Relaxed structures from a DFT study of the Σ13 (510)[001] symmetric tilt grain boundary in fluorite NiSi2

They can include metastable forms and reference structures, such as a clean host or a free molecule. Learned potentials proposed many of the starting structures, and made any amorphous part.

One form of the boundary (46 Ni and 92 Si atoms), relaxed in r2SCAN:
138
Lattice="5.3861 0 0 0 13.7319 0 0 0 24.9851" pbc="T T T"
Si 1.361 4.373 0.016
Si 4.025 4.373 0.016
Ni 0 11.305 0.051
Ni 2.693 8.627 0.527
Si 1.336 1.696 0.612
Si 4.05 1.696 0.612
Ni 0 5.968 0.992
Si 1.366 12.845 1.211
Si 4.02 12.845 1.211
Ni 2.693 3.303 1.545
Si 1.374 10.239 1.61
Si 4.012 10.239 1.61
Si 1.301 7.575 2.015
Si 4.085 7.575 2.015
Ni 0 0.662 2.237
Si 1.326 4.89 2.638
Si 4.061 4.89 2.638
Ni 2.693 11.737 2.792
Ni 0 9.231 3.119
Si 1.322 2.339 3.201
Si 4.064 2.339 3.201
Ni 2.693 6.497 3.426
Si 1.287 13.285 4.005
Si 4.1 13.285 4.005
Ni 0 4.01 4.307
Si 1.346 10.677 4.406
Si 4.04 10.677 4.406
Si 1.343 7.965 4.484
Si 4.043 7.965 4.484
Ni 2.693 1.241 4.591
Ni 0 6.424 5.588
Ni 2.693 9.345 5.787
Ni 0 11.989 5.829
Si 1.187 2.421 5.871
Si 4.199 2.421 5.871
Si 1.487 4.822 6.239
Si 3.9 4.822 6.239
Si 1.371 7.721 6.919
Si 4.016 7.721 6.919
Ni 2.693 1.043 7.001
Si 1.309 10.52 7.189
Si 4.077 10.52 7.189
Si 1.323 13.055 7.633
Si 4.063 13.055 7.633
Ni 2.693 6.107 7.91
Si 1.229 1.965 8.423
Si 4.157 1.965 8.423
Ni 0 8.908 8.356
Si 1.256 4.479 8.76
Si 4.13 4.479 8.76
Ni 2.693 11.474 8.829
Ni 0 0.255 9.409
Si 1.334 7.231 9.401
Si 4.052 7.231 9.401
Ni 2.693 2.998 9.924
Si 1.36 9.919 9.909
Si 4.026 9.919 9.909
Ni 0 5.612 10.403
Si 1.379 12.509 10.443
Si 4.007 12.509 10.443
Ni 2.693 8.294 10.928
Si 1.349 1.368 10.971
Si 4.037 1.368 10.971
Si 1.343 4.033 11.477
Si 4.043 4.033 11.477
Ni 0 10.956 11.52
Si 1.361 6.693 11.952
Si 4.025 6.693 11.952
Ni 2.693 13.592 12.063
Ni 0 2.427 12.544
Si 1.361 9.359 12.508
Si 4.025 9.359 12.508
Ni 2.693 5.105 13.019
Si 1.336 12.036 13.105
Si 4.05 12.036 13.105
Ni 0 7.764 13.485
Si 1.366 0.887 13.703
Si 4.02 0.887 13.703
Ni 2.693 10.429 14.037
Si 1.374 3.492 14.103
Si 4.012 3.492 14.103
Si 1.301 6.157 14.507
Si 4.085 6.157 14.507
Ni 0 13.069 14.73
Si 1.326 8.842 15.13
Si 4.061 8.842 15.13
Ni 2.693 1.995 15.284
Ni 0 4.501 15.611
Si 1.322 11.393 15.693
Si 4.064 11.393 15.693
Ni 2.693 7.235 15.918
Si 1.287 0.447 16.498
Si 4.1 0.447 16.498
Ni 0 9.722 16.799
Si 1.346 3.054 16.898
Si 4.04 3.054 16.898
Si 1.343 5.767 16.977
Si 4.043 5.767 16.977
Ni 2.693 12.491 17.084
Ni 0 7.308 18.081
Ni 0 1.743 18.322
Ni 2.693 4.387 18.28
Si 1.187 11.311 18.364
Si 4.199 11.311 18.364
Si 1.487 8.91 18.732
Si 3.9 8.91 18.732
Si 1.371 6.011 19.411
Si 4.016 6.011 19.411
Ni 2.693 12.688 19.493
Si 1.309 3.212 19.682
Si 4.077 3.212 19.682
Si 1.323 0.677 20.125
Si 4.063 0.677 20.125
Ni 2.693 7.625 20.403
Ni 0 4.824 20.848
Si 1.229 11.767 20.915
Si 4.157 11.767 20.915
Ni 2.693 2.258 21.322
Si 1.256 9.253 21.253
Si 4.13 9.253 21.253
Si 1.334 6.501 21.893
Si 4.052 6.501 21.893
Ni 0 13.477 21.902
Si 1.36 3.813 22.401
Si 4.026 3.813 22.401
Ni 2.693 10.734 22.417
Si 1.379 1.223 22.936
Si 4.007 1.223 22.936
Ni 0 8.12 22.895
Ni 2.693 5.438 23.421
Si 1.349 12.364 23.463
Si 4.037 12.364 23.463
Ni 0 2.776 24.013
Si 1.343 9.699 23.97
Si 4.043 9.699 23.97
Si 1.361 7.039 24.445
Si 4.025 7.039 24.445
Ni 2.693 0.14 24.555

One form of the boundary (44 Ni and 88 Si atoms), relaxed in r2SCAN:
132
Lattice="5.3861 0 0 0 13.7319 0 0 0 23.8336" pbc="T T T"
Si 2.712 1.288 0.338
Si 5.385 1.29 0.344
Ni 1.346 8.183 0.326
Ni 4.04 5.549 0.906
Si 0.002 12.442 0.889
Si 2.674 12.444 0.895
Ni 1.365 2.893 1.348
Si 0.003 9.76 1.419
Si 2.667 9.757 1.426
Si 0.019 7.125 1.91
Si 2.672 7.124 1.935
Ni 4.048 0.232 1.954
Si 0.03 4.474 2.432
Si 2.684 4.477 2.445
Ni 1.328 11.383 2.414
Si 0.027 1.81 2.928
Si 2.709 1.818 2.931
Ni 4.031 8.668 2.967
Ni 1.348 6.045 3.5
Si 2.714 12.897 3.604
Si 5.343 12.931 3.671
Ni 4.063 3.458 3.979
Si 2.706 10.335 3.999
Si 5.322 10.398 4.005
Ni 1.398 0.755 4.498
Si 5.379 7.582 4.508
Si 2.722 7.608 4.705
Si 2.722 5.056 5.13
Si 5.353 5.052 5.15
Ni 3.954 11.844 5.252
Si 0.042 2.314 5.429
Si 2.686 2.355 5.43
Ni 1.286 9.288 5.376
Ni 1.353 3.951 6.575
Ni 3.997 6.406 6.575
Si 4.847 8.564 6.575
Si 3.088 10.114 6.575
Si 0.469 11.334 6.575
Si 2.145 13.098 6.575
Si 0.042 2.314 7.72
Si 2.686 2.355 7.719
Ni 1.286 9.288 7.774
Ni 3.954 11.844 7.897
Si 2.722 5.056 8.019
Si 5.353 5.052 8
Si 2.722 7.608 8.445
Si 5.379 7.582 8.642
Ni 1.398 0.755 8.652
Si 5.322 10.398 9.144
Ni 4.063 3.458 9.17
Si 2.706 10.335 9.15
Si 2.714 12.897 9.545
Si 5.343 12.931 9.479
Ni 1.348 6.045 9.65
Si 0.027 1.81 10.222
Si 2.709 1.818 10.219
Ni 4.031 8.668 10.182
Si 0.03 4.474 10.717
Si 2.684 4.477 10.704
Ni 1.328 11.383 10.736
Ni 4.048 0.232 11.196
Si 0.019 7.125 11.239
Si 2.672 7.124 11.215
Si 0.003 9.76 11.73
Si 2.667 9.757 11.723
Ni 1.365 2.893 11.802
Ni 4.04 5.549 12.243
Si 0.002 12.442 12.26
Si 2.674 12.444 12.255
Si 2.712 1.288 12.812
Si 5.385 1.29 12.806
Ni 1.346 8.183 12.823
Si 2.719 3.975 13.343
Si 5.383 3.972 13.336
Ni 4.022 10.839 13.264
Si 5.367 6.607 13.827
Si 2.715 6.608 13.851
Ni 1.338 13.5 13.871
Ni 4.058 2.349 14.331
Si 5.356 9.258 14.349
Si 2.702 9.254 14.362
Si 2.677 11.914 14.848
Si 5.359 11.922 14.845
Ni 1.355 5.064 14.884
Ni 4.038 7.687 15.417
Si 2.672 0.835 15.521
Si 0.043 0.801 15.587
Si 0.065 3.334 15.922
Si 2.68 3.397 15.916
Ni 1.323 10.274 15.896
Si 0.007 6.15 16.425
Ni 3.988 12.977 16.415
Si 2.664 6.124 16.621
Si 2.664 8.676 17.047
Si 0.033 8.68 17.066
Ni 1.432 1.888 17.169
Ni 4.1 4.444 17.292
Si 2.7 11.377 17.347
Si 5.344 11.418 17.346
Si 3.242 0.634 18.492
Si 4.917 2.397 18.492
Si 2.298 3.618 18.492
Si 0.539 5.168 18.492
Ni 1.389 7.326 18.492
Ni 4.034 9.781 18.492
Si 2.7 11.377 19.636
Si 5.344 11.418 19.637
Ni 4.1 4.444 19.691
Ni 1.432 1.888 19.814
Si 0.033 8.68 19.917
Si 2.664 8.676 19.936
Si 2.664 6.124 20.362
Si 0.007 6.15 20.558
Ni 3.988 12.977 20.568
Si 0.065 3.334 21.061
Si 2.68 3.397 21.067
Ni 1.323 10.274 21.087
Si 0.043 0.801 21.396
Si 2.672 0.835 21.462
Ni 4.038 7.687 21.566
Ni 1.355 5.064 22.099
Si 2.677 11.914 22.136
Si 5.359 11.922 22.138
Si 2.702 9.254 22.621
Si 5.356 9.258 22.634
Ni 4.058 2.349 22.652
Si 2.715 6.608 23.132
Ni 1.338 13.5 23.112
Si 5.367 6.607 23.156
Si 2.719 3.975 23.64
Si 5.383 3.972 23.647
Ni 4.022 10.839 23.719

One form of the boundary (44 Ni and 88 Si atoms), relaxed in r2SCAN:
132
Lattice="5.3861 0 0 0 13.7319 0 0 0 23.9567" pbc="T T T"
Ni 3.954 13.403 0.063
Si 2.641 3.936 0.524
Si 5.342 3.936 0.533
Ni 1.312 10.709 0.635
Ni 4.011 8.027 1.044
Si 2.613 1.236 1.095
Si 5.322 1.231 1.074
Ni 1.309 5.507 1.606
Si 5.326 12.333 1.612
Si 2.638 12.337 1.66
Ni 3.982 2.844 2.087
Si 5.344 9.591 2.148
Si 2.678 9.601 2.153
Ni 1.255 0.176 2.674
Si 2.694 7.023 2.698
Si 5.324 7.023 2.704
Ni 4.02 11.229 3.126
Si 2.665 4.448 3.181
Si 5.322 4.442 3.167
Si 2.611 1.777 3.649
Si 5.311 1.769 3.667
Ni 1.329 8.531 3.731
Ni 4.009 5.977 4.311
Si 0.004 12.756 4.311
Si 2.556 12.768 4.266
Ni 1.293 3.44 4.723
Si 0.06 10.227 4.677
Si 2.527 10.337 4.742
Ni 3.922 0.627 5.167
Si 2.631 7.562 5.498
Si 5.379 7.571 5.488
Si 0.005 5.015 5.935
Si 2.629 5.004 5.928
Si 5.306 2.217 6.134
Si 2.67 2.272 6.137
Ni 3.999 9.3 6.097
Si 5.275 13.012 6.782
Si 0.158 10.616 7.242
Ni 4.019 3.798 7.326
Ni 1.331 6.453 7.295
Si 2.56 10.616 7.308
Ni 1.329 0.937 7.405
Si 3.128 13.348 7.773
Ni 4.068 9.356 8.514
Si 2.719 2.333 8.591
Si 0.012 2.389 8.583
Si 0.023 5.08 8.707
Si 2.682 5.105 8.713
Ni 1.455 12.093 8.752
Si 0.087 7.679 9.12
Si 2.656 7.679 9.113
Ni 4.108 0.841 9.608
Si 0.071 10.438 9.896
Si 2.713 10.419 9.932
Ni 1.374 3.605 9.975
Ni 4.068 6.126 10.319
Si 0.103 12.986 10.43
Si 2.758 12.978 10.452
Ni 1.381 8.771 10.896
Si 0.076 1.952 11.079
Si 2.725 1.961 11.065
Si 0 4.619 11.492
Si 2.753 4.616 11.493
Ni 4.101 11.414 11.545
Si 0 7.226 11.91
Si 2.759 7.224 11.917
Ni 1.432 0.329 12.042
Si 0.044 9.796 12.512
Si 2.746 9.796 12.502
Ni 4.074 3.023 12.613
Ni 1.375 5.705 13.022
Si 0.064 12.501 13.053
Si 2.773 12.496 13.073
Si 0.06 1.399 13.59
Si 2.748 1.395 13.638
Ni 4.078 8.225 13.585
Si 0.042 4.141 14.126
Si 2.708 4.131 14.131
Ni 1.404 10.888 14.066
Si 0.062 6.709 14.683
Si 2.692 6.708 14.677
Ni 4.132 13.556 14.652
Ni 1.366 2.503 15.104
Si 0.064 9.29 15.146
Si 2.721 9.284 15.159
Si 0.075 11.963 15.646
Si 2.775 11.955 15.627
Ni 4.057 5.201 15.709
Si 2.83 0.964 16.245
Si 5.382 0.976 16.29
Ni 1.378 7.755 16.289
Si 2.859 3.395 16.72
Si 5.326 3.505 16.655
Ni 4.093 10.292 16.702
Ni 1.464 13.105 17.145
Si 0.007 6.161 17.467
Si 2.755 6.17 17.476
Si 2.757 8.727 17.907
Si 5.381 8.717 17.914
Ni 1.387 4.432 18.076
Si 0.08 11.515 18.112
Si 2.716 11.46 18.115
Si 0.111 0.72 18.76
Si 5.228 3.116 19.22
Si 2.826 3.116 19.286
Ni 4.055 7.279 19.273
Ni 1.368 9.934 19.304
Ni 4.057 12.795 19.383
Si 2.258 0.384 19.751
Ni 1.319 4.376 20.493
Si 5.374 11.343 20.561
Si 2.667 11.399 20.569
Ni 3.931 1.639 20.731
Si 2.704 8.626 20.691
Si 5.363 8.652 20.685
Si 2.731 6.053 21.091
Si 5.299 6.053 21.098
Ni 1.278 12.891 21.586
Si 2.673 3.313 21.91
Si 5.315 3.294 21.874
Ni 4.012 10.127 21.953
Ni 1.318 7.606 22.297
Si 5.283 0.746 22.408
Si 2.628 0.754 22.43
Ni 4.005 4.96 22.874
Si 2.661 11.771 23.044
Si 5.31 11.78 23.057
Ni 1.285 2.318 23.523
Si 0 9.113 23.47
Si 2.634 9.116 23.471
Si 0 6.506 23.888
Si 2.627 6.508 23.896

One form of the boundary (46 Ni and 92 Si atoms), relaxed in r2SCAN:
138
Lattice="5.3861 0 0 0 13.7319 0 0 0 24.652" pbc="T T T"
Si 4.116 2.998 0.01
Si 1.412 3.011 0.053
Ni 0.061 9.645 0.286
Si 1.435 0.276 0.623
Si 4.114 0.279 0.618
Ni 2.746 7.062 0.731
Ni 0.054 4.561 1.161
Si 1.441 11.277 1.225
Si 4.092 11.28 1.252
Ni 2.772 1.968 1.577
Si 1.391 8.58 1.861
Si 4.107 8.581 1.855
Ni 0.088 12.888 2.159
Si 1.396 6.075 2.408
Si 4.083 6.07 2.409
Si 1.441 3.533 2.735
Si 4.055 3.544 2.743
Ni 2.752 10.184 2.82
Si 4.153 0.843 3.068
Si 1.385 0.855 3.069
Ni 0.043 7.564 3.616
Si 1.404 11.827 3.777
Si 4.175 11.849 3.824
Ni 2.73 5.029 4.024
Ni 0.055 2.471 4.179
Si 1.367 9.259 4.431
Si 4.168 9.327 4.416
Ni 2.777 13.481 4.473
Si 1.377 1.164 5.535
Si 4.085 1.22 5.545
Si 4.055 3.827 5.509
Si 1.359 3.867 5.516
Si 1.357 6.497 5.517
Si 4.038 6.496 5.533
Ni 0.122 11.033 5.607
Si 1.879 12.341 6.279
Si 3.856 9.354 6.715
Ni 0 13.498 6.66
Si 1.57 9.566 6.763
Ni 2.683 2.489 6.862
Ni 5.362 5.034 7.007
Si 3.961 11.892 7.321
Ni 2.629 7.482 7.436
Si 1.35 0.922 8.007
Si 3.97 0.863 8
Si 1.28 3.55 8.3
Si 4.046 3.559 8.307
Ni 5.303 10.17 8.253
Si 3.994 6.058 8.637
Si 1.298 6.06 8.651
Ni 2.607 12.981 8.923
Si 1.309 8.591 9.164
Si 3.967 8.571 9.188
Ni 5.338 2.001 9.478
Si 1.259 11.311 9.766
Si 3.966 11.302 9.789
Ni 2.647 4.559 9.897
Ni 5.337 7.064 10.3
Si 1.246 0.277 10.448
Si 3.986 0.303 10.446
Ni 2.639 9.646 10.762
Si 1.301 3.018 11.01
Si 3.967 3.007 11.008
Ni 5.285 12.371 11.407
Si 1.306 5.594 11.466
Si 3.974 5.597 11.467
Si 1.28 8.145 11.902
Si 3.999 8.145 11.898
Ni 2.616 1.364 11.984
Si 1.27 10.734 12.336
Si 3.974 10.721 12.379
Ni 5.325 4.087 12.612
Si 1.272 13.453 12.944
Si 3.951 13.456 12.949
Ni 2.64 6.67 13.057
Ni 5.332 9.17 13.487
Si 1.294 2.452 13.578
Si 3.945 2.455 13.551
Ni 2.614 11.764 13.903
Si 1.279 5.151 14.181
Si 3.995 5.152 14.187
Ni 5.298 0.844 14.485
Si 1.303 7.662 14.735
Si 3.99 7.657 14.734
Ni 2.634 3.548 15.146
Si 1.331 10.187 15.069
Si 3.945 10.199 15.061
Si 1.233 12.889 15.394
Si 4.001 12.877 15.395
Ni 5.343 6.168 15.942
Si 3.982 1.905 16.103
Si 1.211 1.883 16.15
Ni 2.656 8.703 16.35
Ni 5.331 11.261 16.505
Si 1.218 4.405 16.742
Ni 2.609 0.251 16.799
Si 4.019 4.473 16.757
Si 4.029 7.235 17.843
Si 1.331 9.905 17.835
Si 4.027 9.865 17.842
Ni 5.264 2.698 17.933
Si 1.348 7.236 17.859
Si 1.301 12.512 17.871
Si 4.009 12.568 17.861
Si 3.507 1.391 18.605
Ni 0 0.234 18.986
Si 1.53 4.378 19.041
Si 3.816 4.166 19.089
Ni 2.703 11.243 19.188
Ni 0.024 8.698 19.333
Si 1.425 1.84 19.647
Ni 2.757 6.25 19.762
Si 4.036 12.81 20.333
Si 1.416 12.869 20.326
Ni 0.084 3.562 20.579
Si 1.34 10.173 20.633
Si 4.106 10.181 20.626
Si 1.392 7.674 20.963
Si 4.088 7.672 20.977
Ni 2.779 0.751 21.249
Si 4.077 5.141 21.49
Si 1.419 5.161 21.514
Ni 0.048 11.731 21.804
Si 1.42 2.43 22.116
Si 4.127 2.42 22.092
Ni 2.739 9.173 22.223
Ni 0.049 6.668 22.626
Si 1.4 13.429 22.772
Si 4.14 13.455 22.774
Ni 2.747 4.085 23.088
Si 1.419 10.725 23.334
Si 4.085 10.714 23.336
Ni 0.101 1.36 23.733
Si 1.412 8.135 23.793
Si 4.08 8.138 23.792
Si 1.387 5.587 24.224
Si 4.106 5.587 24.228
Ni 2.77 12.368 24.31

The cleaved cell (44 Ni and 88 Si atoms), relaxed in r2SCAN:
132
Lattice="5.3861 0 0 0 13.7319 0 0 0 36.8336" pbc="T T F"
Si 0.396 11.173 6.52
Si 2.237 12.874 6.835
Si 2.853 2.432 7.323
Si 5.253 2.423 7.332
Ni 1.33 9.244 7.389
Si 2.862 4.831 7.709
Si 5.251 4.803 7.712
Ni 4.021 11.879 7.789
Si 2.813 7.67 8.128
Si 5.283 7.657 8.145
Ni 1.378 0.872 8.229
Si 2.7 10.302 8.782
Si 5.373 10.307 8.823
Ni 1.352 6.017 9.13
Ni 4.047 3.372 9.162
Si 0.022 12.962 9.226
Si 2.665 12.954 9.306
Si 0.033 1.784 9.903
Si 2.672 1.801 9.916
Ni 4.053 8.733 9.934
Si 0.068 4.51 10.422
Si 2.635 4.502 10.418
Ni 1.344 11.369 10.441
Si 0.047 7.116 10.787
Si 2.659 7.123 10.788
Ni 4.038 0.201 10.916
Si 2.699 9.784 11.431
Ni 1.348 2.89 11.528
Si 5.382 9.786 11.451
Ni 4.038 5.606 11.903
Si 2.685 12.419 11.983
Si 5.381 12.416 11.965
Ni 1.353 8.173 12.439
Si 2.716 1.302 12.505
Si 5.365 1.301 12.501
Si 2.735 3.994 13.013
Si 5.359 3.991 13.013
Ni 4.028 10.839 13.028
Si 2.724 6.627 13.517
Si 5.367 6.63 13.481
Ni 1.331 13.505 13.555
Ni 4.05 2.363 14.045
Si 2.696 9.234 14.03
Si 5.373 9.237 14.026
Ni 1.354 5.078 14.55
Si 2.674 11.929 14.553
Si 5.364 11.936 14.552
Ni 4.042 7.691 15.108
Si 2.666 0.847 15.206
Si 0.041 0.818 15.276
Si 0.071 3.347 15.607
Si 2.671 3.414 15.606
Ni 1.329 10.266 15.572
Si 0.019 6.155 16.104
Ni 3.987 12.999 16.112
Si 2.667 6.127 16.287
Si 0.026 8.691 16.745
Si 2.676 8.687 16.727
Ni 1.433 1.892 16.866
Ni 4.102 4.454 16.977
Si 2.698 11.383 17.027
Si 5.353 11.425 17.028
Si 3.249 0.655 18.183
Si 4.919 2.412 18.182
Si 2.299 3.622 18.18
Si 0.543 5.178 18.177
Ni 1.389 7.345 18.152
Ni 4.036 9.802 18.174
Si 2.7 11.393 19.318
Si 5.341 11.434 19.322
Ni 4.098 4.453 19.377
Ni 1.431 1.89 19.514
Si 0.036 8.694 19.589
Si 2.661 8.69 19.603
Si 2.655 6.127 20.043
Si 0.007 6.152 20.243
Ni 3.98 12.998 20.245
Si 0.054 3.334 20.753
Si 2.682 3.401 20.758
Ni 1.327 10.291 20.764
Si 0.04 0.804 21.106
Si 2.659 0.835 21.176
Ni 4.036 7.704 21.224
Ni 1.347 5.055 21.784
Si 2.672 11.942 21.824
Si 5.363 11.948 21.817
Ni 4.052 2.339 22.33
Si 2.707 9.269 22.29
Si 5.354 9.27 22.298
Si 2.708 6.613 22.781
Si 5.362 6.614 22.817
Ni 1.325 13.499 22.845
Si 2.706 3.954 23.326
Si 5.377 3.954 23.333
Ni 4.033 10.869 23.361
Ni 1.341 8.187 23.822
Si 2.714 1.297 23.885
Si 5.358 1.295 23.898
Ni 4.028 5.546 24.358
Si 2.682 12.436 24.447
Si 0 12.432 24.46
Ni 1.352 2.88 24.875
Si 0.01 9.781 24.893
Si 2.678 9.775 24.882
Si 2.673 7.106 25.401
Si 5.385 7.105 25.396
Ni 4.03 0.237 25.498
Si 0.022 4.496 25.911
Si 2.657 4.502 25.923
Ni 1.355 11.329 25.95
Ni 4.031 8.678 26.361
Si 2.694 1.84 26.51
Si 5.377 1.841 26.505
Ni 1.329 6.065 26.967
Si 0.008 12.935 27.183
Si 2.697 12.938 27.181
Ni 4.039 3.493 27.352
Si 2.691 10.231 27.52
Si 5.382 10.226 27.527
Ni 1.343 0.864 28.037
Si 5.37 7.647 28.004
Si 2.672 7.671 28.025
Ni 4.034 11.684 28.532
Si 2.724 4.98 28.648
Si 5.317 4.986 28.651
Ni 1.32 9.196 29.043
Si 2.829 2.363 29.064
Si 5.228 2.355 29.073
Ni 4.033 6.676 29.481
Ni 1.328 3.792 29.896
Si 3.039 10.255 30.032
Si 4.948 8.614 30.314

The cleaved cell (44 Ni and 88 Si atoms), relaxed in r2SCAN:
132
Lattice="5.3861 0 0 0 13.7319 0 0 0 36.8336" pbc="T T F"
Si 5.006 8.479 6.188
Si 3.108 10.078 6.52
Ni 3.949 6.639 7.08
Si 2.482 2.499 7.534
Ni 1.319 9.167 7.504
Si 2.498 4.981 7.755
Si 5.369 5.043 7.907
Ni 4.044 11.636 7.983
Ni 1.387 0.807 8.524
Si 5.323 7.638 8.534
Si 2.66 7.676 8.549
Ni 3.987 3.503 8.986
Si 0.005 10.222 9.02
Si 2.678 10.238 9.028
Si 2.713 12.904 9.338
Si 5.384 12.934 9.338
Ni 1.308 6.112 9.615
Si 5.35 1.863 9.886
Si 2.72 1.856 9.976
Ni 4.021 8.704 10.193
Si 2.675 4.512 10.531
Si 5.353 4.476 10.521
Ni 1.347 11.346 10.591
Ni 4.021 0.245 11.022
Si 2.666 7.116 11.149
Si 5.372 7.127 11.155
Ni 1.337 2.904 11.589
Si 0.012 9.793 11.651
Si 2.663 9.788 11.663
Ni 4.023 5.532 12.145
Si 2.683 12.455 12.082
Si 5.372 12.453 12.065
Si 2.694 1.313 12.6
Si 5.361 1.314 12.576
Ni 1.339 8.202 12.733
Si 2.682 3.962 13.164
Si 5.382 3.96 13.158
Ni 4.026 10.885 13.172
Si 2.705 6.608 13.738
Si 5.355 6.608 13.695
Ni 1.317 13.52 13.674
Ni 4.043 2.349 14.154
Si 2.707 9.282 14.248
Si 5.342 9.284 14.238
Ni 1.342 5.056 14.735
Si 2.66 11.959 14.701
Si 5.359 11.967 14.709
Si 2.654 0.852 15.328
Ni 4.033 7.702 15.297
Si 0.026 0.819 15.395
Si 0.04 3.343 15.741
Si 2.678 3.403 15.743
Ni 1.319 10.306 15.763
Si 5.382 6.144 16.268
Ni 3.97 13.02 16.277
Si 2.646 6.13 16.481
Si 0.035 8.695 16.938
Si 2.649 8.691 16.921
Ni 1.415 1.902 16.991
Ni 4.088 4.446 17.134
Si 2.695 11.41 17.2
Si 5.329 11.45 17.197
Si 3.244 0.656 18.339
Si 4.912 2.419 18.333
Si 2.291 3.623 18.331
Si 0.535 5.18 18.33
Ni 4.028 9.811 18.34
Ni 1.39 7.346 18.393
Ni 4.098 4.464 19.534
Si 2.69 11.406 19.485
Si 5.338 11.449 19.486
Ni 1.427 1.9 19.658
Si 0.02 8.711 19.768
Si 2.67 8.71 19.795
Si 2.668 6.142 20.22
Si 0.013 6.177 20.394
Ni 3.977 13.004 20.42
Si 0.058 3.352 20.906
Si 2.672 3.421 20.905
Ni 1.315 10.298 20.929
Si 0.036 0.821 21.248
Si 2.656 0.853 21.323
Ni 4.039 7.709 21.412
Ni 1.348 5.084 21.94
Si 2.662 11.937 21.978
Si 5.35 11.943 21.98
Ni 4.047 2.365 22.488
Si 2.688 9.267 22.464
Si 5.36 9.27 22.476
Si 2.712 6.629 22.975
Si 5.367 6.631 23.012
Ni 1.319 13.512 22.975
Si 2.716 3.998 23.486
Si 5.37 3.995 23.486
Ni 4.011 10.848 23.521
Si 2.701 1.308 24.019
Si 5.364 1.307 24.031
Ni 1.348 8.2 24.015
Ni 4.038 5.577 24.571
Si 2.667 12.436 24.558
Si 5.364 12.432 24.569
Ni 1.347 2.909 25
Si 2.681 9.769 25.104
Si 5.368 9.766 25.07
Ni 4.021 0.231 25.623
Si 0.016 7.149 25.633
Si 2.676 7.148 25.624
Si 0.057 4.522 26.088
Si 2.644 4.521 26.09
Ni 1.315 11.348 26.072
Si 0.006 1.846 26.61
Si 2.688 1.858 26.611
Ni 4.04 8.695 26.611
Ni 1.348 6.085 27.153
Si 2.648 12.909 27.222
Si 5.381 12.918 27.286
Ni 4.05 3.485 27.488
Si 2.687 10.292 27.729
Si 5.336 10.304 27.705
Ni 1.348 0.831 28.173
Si 2.749 7.624 28.393
Si 5.313 7.601 28.386
Si 2.797 5.068 28.807
Si 5.305 5.053 28.821
Ni 3.988 11.871 28.758
Ni 1.308 9.236 29.119
Si 5.225 2.323 29.193
Si 2.899 2.39 29.168
Si 2.169 12.894 29.755
Ni 1.357 3.77 29.988
Si 0.401 11.184 29.997
Si 1.425 1.322 30.645
